Relaxed structures: In0.25Al0.1875Ga0.5625As/AlAs on GaAs(001)

Each layer is strained to the substrate's lattice, and an alloy is one quasirandom cell.

A superlattice of the two layers (Al29As48Ga12In7), relaxed in r2SCAN:
96
Lattice="7.9917 0 0 0 7.9917 0 0 0 34.6349" pbc="T T T"
Ga 7.975 4.018 0.714
Ga 4.02 4.019 0.755
In 4.028 7.976 0.768
In 7.964 7.975 0.758
As 1.979 4.085 2.118
As 6.023 4 2.21
As 1.996 7.888 2.334
As 6 0.005 2.44
In 1.971 2.052 3.726
Al 6.021 2.057 3.734
Ga 1.974 5.927 3.728
Al 6.015 5.94 3.727
As 3.995 5.878 5.099
As 4.091 2.104 5.184
As 7.989 5.97 5.197
As 7.899 2 5.284
Ga 4.005 4.012 6.648
In 4.008 7.966 6.644
Ga 7.982 4.006 6.654
Ga 7.982 7.964 6.669
As 1.998 3.996 8.048
As 5.993 4.002 8.064
As 1.913 7.989 8.177
As 6.083 7.98 8.198
Ga 1.982 2.047 9.531
Al 6.011 2.044 9.529
Ga 1.981 5.944 9.527
Ga 6.008 5.94 9.523
As 4 2.09 10.924
As 4.007 5.909 10.905
As 7.979 5.887 10.94
As 7.988 2.11 10.96
Ga 4.01 4.013 12.433
In 4.019 7.983 12.45
Ga 7.977 4.013 12.475
In 7.967 7.982 12.452
As 2.008 4.082 13.846
As 5.983 3.998 13.927
As 1.998 7.897 14.027
As 5.992 0.01 14.118
In 2 2.043 15.446
Al 5.989 2.044 15.437
Ga 2.001 5.945 15.432
Al 5.989 5.957 15.424
As 4 5.966 16.862
As 7.986 5.963 16.855
As 4.096 2.02 16.96
As 7.889 2.022 16.954
Al 4.01 4.016 18.339
Al 7.975 4.015 18.336
Al 4.01 7.969 18.292
Al 7.975 7.968 18.286
As 1.996 4 19.728
As 1.995 7.987 19.694
As 5.994 7.967 19.73
As 5.993 4.019 19.765
Al 1.996 1.991 21.127
Al 5.993 1.991 21.135
Al 1.997 6.001 21.136
Al 5.993 6.001 21.177
As 3.992 1.996 22.55
As 0.001 1.996 22.55
As 0.01 5.998 22.568
As 3.984 5.998 22.568
Al 0.002 0.005 23.972
Al 3.992 0.005 23.973
Al 0.003 3.993 23.972
Al 3.992 3.993 23.973
As 1.997 0.004 25.385
As 5.993 0.002 25.381
As 1.997 3.995 25.394
As 5.994 3.997 25.389
Al 1.997 1.993 26.801
Al 5.994 1.994 26.801
Al 1.997 6.002 26.802
Al 5.994 6.001 26.802
As 0.002 1.987 28.215
As 3.994 1.988 28.211
As 0.001 6.009 28.22
As 3.995 6.008 28.217
Al 0.004 3.994 29.608
Al 3.992 3.994 29.604
Al 0.004 0.006 29.657
Al 3.993 0.006 29.651
As 2.001 3.995 31.018
As 5.992 3.986 30.999
As 2.002 0.006 31.089
As 5.991 0.012 31.074
Al 5.99 5.961 32.426
Al 2.003 2.033 32.479
Al 5.991 2.034 32.469
Al 2.004 5.963 32.466
As 4.019 5.906 33.848
As 7.972 5.913 33.829
As 4.001 2.091 33.89
As 7.989 2.083 33.871
